Relaxed structures: β-Al0.5In0.25Ga1.25O3/β-AlIn0.5Ga0.5O3 on β-AlIn0.5Ga0.5O3(−201)

Each layer is strained to the substrate's lattice, and an alloy is one ordered cell. In a superlattice, the layers' middles were held while the interfaces relaxed.

Bulk beta-Al0.5In0.25Ga1.25O3, strained in its (-201) plane (Al0.5In0.25Ga1.25O3), relaxed in r2SCAN:
{"group": "Pm", "cell": {"a": 5.828, "b": 3.068, "c": 12.287, "beta": 102.59}, "sites": [["Al", "1b", 0.2963, 0.5, 0.1489], ["Al", "1b", 0.6848, 0.5, 0.8434], ["Ga", "1a", 0.1979, 0, 0.9089], ["Ga", "1a", 0.3289, 0, 0.6659], ["Ga", "1a", 0.7861, 0, 0.082], ["Ga", "1b", 0.2107, 0.5, 0.4162], ["Ga", "1b", 0.8118, 0.5, 0.6034], ["In", "1a", 0.6766, 0, 0.3397], ["O", "1a", 0.1021, 0, 0.1503], ["O", "1a", 0.2733, 0, 0.5017], ["O", "1a", 0.444, 0, 0.8312], ["O", "1a", 0.5397, 0, 0.1586], ["O", "1a", 0.7605, 0, 0.5186], ["O", "1a", 0.8825, 0, 0.8384], ["O", "1b", 0.1251, 0.5, 0.6703], ["O", "1b", 0.2473, 0.5, 0.994], ["O", "1b", 0.4055, 0.5, 0.3143], ["O", "1b", 0.576, 0.5, 0.6841], ["O", "1b", 0.7374, 0.5, 0.9966], ["O", "1b", 0.9136, 0.5, 0.3337]]}

A superlattice of the two layers (18 Al, 21 Ga, 9 In and 72 O atoms), relaxed in r2SCAN:
120
Lattice="14.9797 0 0 0 3.068 0 5.8992 0 28.1008" pbc="T T T"
In 9.981 0 0.004
O 13.373 0 0.872
O 3.114 0 1.037
O 11.141 1.534 0.989
O 0.835 1.534 1.233
O 5.743 1.534 1.154
O 8.287 0 1.314
Ga 14.973 0 1.781
Ga 7.407 1.534 1.825
Ga 11.186 1.534 2.843
Ga 3.399 0 2.894
O 10.281 0 3.326
O 2.552 1.534 3.48
O 5.052 0 3.735
O 15.183 0 3.653
O 7.394 1.534 3.666
O 12.8 1.534 3.674
In 8.571 0 4.653
Ga 13.474 0 4.671
Al 1.14 1.534 4.656
Al 5.71 1.534 4.676
O 1.791 0 5.624
O 14.466 1.534 5.634
O 6.645 0 5.704
O 9.351 1.534 5.814
O 11.95 0 5.925
O 4.308 1.534 5.874
Ga 3.455 0 6.439
Ga 11.048 1.534 6.43
Ga 14.644 1.534 7.487
Ga 6.893 0 7.567
O 13.787 0 8.04
O 6.04 1.534 8.137
O 3.693 0 8.311
O 10.914 1.534 8.289
O 16.273 1.534 8.325
O 8.543 0 8.404
Ga 1.97 0 9.317
In 12.065 0 9.331
Al 4.642 1.534 9.336
Al 9.21 1.534 9.323
O 5.296 0 10.297
O 2.98 1.534 10.306
O 10.147 0 10.373
O 7.803 1.534 10.541
O 12.847 1.534 10.491
O 15.438 0 10.599
Ga 6.963 0 11.13
Ga 14.541 1.534 11.125
Ga 10.401 0 12.247
Ga 3.145 1.534 12.166
O 17.266 0 12.719
O 9.542 1.534 12.791
O 7.203 0 13.002
O 4.781 1.534 12.994
O 14.4 1.534 12.988
O 12.039 0 13.124
Ga 5.472 0 13.975
In 15.546 0 14.015
Al 8.185 1.534 14.042
Al 12.698 1.534 14.054
O 8.896 0 14.96
O 6.474 1.534 14.972
O 13.643 0 15.121
O 11.26 1.534 15.245
O 16.328 1.534 15.173
O 3.946 0 15.269
Al 10.509 0 15.766
Ga 18.023 1.534 15.795
Ga 6.502 1.534 16.823
Al 13.894 0 16.927
O 5.672 0 17.414
O 13.15 1.534 17.423
O 8.18 1.534 17.496
O 10.818 0 17.565
O 17.824 1.534 17.659
O 15.453 0 17.803
In 3.96 0 18.709
In 8.935 0 18.667
Al 11.774 1.534 18.656
Al 16.123 1.534 18.724
O 12.438 0 19.594
O 10.095 1.534 19.693
O 17.067 0 19.824
O 4.703 1.534 19.885
O 7.247 0 20.026
O 14.738 1.534 19.965
Al 14.001 0 20.472
Ga 6.369 1.534 20.555
Ga 10.008 1.534 21.541
Al 17.355 0 21.624
O 9.13 0 22.07
O 16.618 1.534 22.131
O 11.674 1.534 22.211
O 14.289 0 22.272
O 6.282 1.534 22.403
O 18.918 0 22.502
Al 15.232 1.534 23.343
In 7.425 0 23.396
In 12.417 0 23.387
Al 19.583 1.534 23.44
O 15.894 0 24.287
O 13.565 1.534 24.387
O 5.547 0 24.518
O 8.165 1.534 24.573
O 10.718 0 24.714
O 18.199 1.534 24.663
Al 17.453 0 25.151
Ga 9.835 1.534 25.223
Ga 13.497 1.534 26.231
Al 5.833 0 26.306
O 12.616 0 26.753
O 20.078 1.534 26.83
O 15.157 1.534 26.914
O 17.74 0 26.95
O 9.758 1.534 27.067
O 7.406 0 27.152
Al 18.659 1.534 27.999
In 10.908 0 28.073
Al 8.078 1.534 28.079
